Relaxed structures: I-4 Cu2ZnSnSe4(001) on P31c Si3N4(10-10)

4 cells of Cu2ZnSnSe4(001) on 3 of Si3N4(10-10), with [1-10] along [1-210]; the film is strained by +4.9% and −3.6% in the plane and −0.9% along its normal. The learned potential PET-MAD placed the film on the substrate, for up to three pairs of terminations. DFT then relaxed up to 6 Å on each side of the interface, with the rest of the substrate held and the rest of the film rigid, and the same atoms of each slab alone.

The strained slab of I-4 Cu2ZnSnSe4(001) alone (32 Cu, 64 Se, 16 Sn and 16 Zn atoms), relaxed in r2SCAN+rVV10:
128
Lattice="0 7.7442 0 -16.8408 0 0 0 0 33.6" pbc="T T F"
Cu -16.193 3.057 6.769
Cu -7.792 3.104 6.776
Se -16.048 0.848 6.888
Se -7.638 0.894 6.882
Se -16.347 5.267 6.889
Se -7.917 5.315 6.874
Se -3.495 1.41 6.979
Se -11.915 1.533 6.953
Se -3.638 4.662 6.963
Se -12.059 4.788 6.984
Zn -3.479 6.903 7.05
Zn -12.146 7.041 7.043
Cu -14.013 1.095 8.264
Cu -5.642 1.126 8.289
Cu -9.884 5.025 8.287
Cu -1.53 5.053 8.277
Sn -9.705 1.224 8.383
Sn -1.27 1.24 8.39
Sn -14.282 4.915 8.393
Sn -5.859 4.93 8.381
Se -14.074 2.886 9.935
Se -5.654 2.906 9.938
Se -9.908 3.252 9.935
Se -1.486 3.266 9.939
Se -9.875 6.865 9.877
Se -1.454 6.874 9.879
Se -14.11 7.029 9.88
Se -5.689 7.035 9.876
Cu -16.203 6.954 11.132
Cu -7.783 6.954 11.128
Zn -16.2 3.076 11.186
Cu -11.993 3.082 11.153
Zn -7.782 3.077 11.184
Cu -3.57 3.082 11.153
Zn -11.988 6.949 11.165
Zn -3.576 6.95 11.164
Se -16.315 1.109 12.601
Se -7.895 1.109 12.601
Se -11.88 1.178 12.595
Se -3.46 1.178 12.595
Se -12.105 4.981 12.601
Se -3.684 4.981 12.601
Se -16.09 5.05 12.595
Se -7.67 5.05 12.595
Sn -14.096 1.144 13.969
Cu -9.89 1.139 13.975
Sn -5.675 1.144 13.969
Cu -1.47 1.139 13.975
Cu -14.1 5.011 13.975
Sn -9.885 5.016 13.969
Cu -5.68 5.011 13.975
Sn -1.465 5.016 13.969
Se -9.868 2.977 15.52
Se -1.448 2.977 15.52
Se -14.129 3.179 15.523
Se -5.708 3.179 15.523
Se -14.078 6.849 15.52
Se -5.658 6.849 15.52
Se -9.918 7.052 15.523
Se -1.498 7.052 15.523
Cu -16.207 3.082 16.762
Zn -11.999 3.079 16.787
Cu -7.787 3.082 16.762
Zn -3.578 3.079 16.787
Zn -16.209 6.951 16.787
Cu -11.997 6.954 16.762
Zn -7.789 6.951 16.787
Cu -3.577 6.954 16.762
Se -12.105 1.109 18.215
Se -3.684 1.109 18.215
Se -16.09 1.178 18.209
Se -7.67 1.178 18.209
Se -16.315 4.981 18.215
Se -7.895 4.981 18.215
Se -11.88 5.05 18.209
Se -3.46 5.05 18.209
Cu -14.1 1.139 19.589
Sn -9.885 1.144 19.583
Cu -5.68 1.139 19.589
Sn -1.465 1.144 19.583
Sn -14.096 5.016 19.583
Cu -9.89 5.011 19.589
Sn -5.675 5.016 19.583
Cu -1.47 5.011 19.589
Se -14.078 2.977 21.134
Se -5.658 2.977 21.134
Se -9.918 3.179 21.136
Se -1.498 3.179 21.136
Se -9.868 6.849 21.134
Se -1.448 6.849 21.134
Se -14.129 7.052 21.136
Se -5.708 7.052 21.136
Zn -16.209 3.079 22.401
Cu -11.997 3.082 22.376
Zn -7.789 3.079 22.401
Cu -3.577 3.082 22.376
Cu -16.207 6.954 22.376
Zn -11.999 6.951 22.401
Cu -7.787 6.954 22.376
Zn -3.578 6.951 22.401
Se -16.476 1.11 23.807
Se -8.055 1.11 23.807
Se -12.065 1.187 23.827
Se -3.644 1.187 23.827
Se -15.932 5.05 23.803
Se -11.927 4.974 23.83
Se -7.512 5.05 23.803
Se -3.506 4.974 23.83
Sn -14.311 1.009 25.205
Sn -5.89 1.009 25.205
Sn -9.674 5.148 25.205
Sn -1.254 5.148 25.205
Cu -10.159 1.123 25.311
Cu -1.738 1.123 25.311
Cu -13.833 5.018 25.317
Cu -5.413 5.018 25.317
Zn -12.008 3.091 26.613
Zn -3.588 3.091 26.613
Se -14.279 3.091 26.745
Se -9.738 3.062 26.742
Se -5.858 3.091 26.745
Se -1.318 3.062 26.742
Cu -11.991 6.957 26.747
Cu -3.571 6.957 26.747
Se -14.243 6.83 26.845
Se -5.823 6.83 26.845
Se -9.738 7.069 26.845
Se -1.317 7.069 26.845
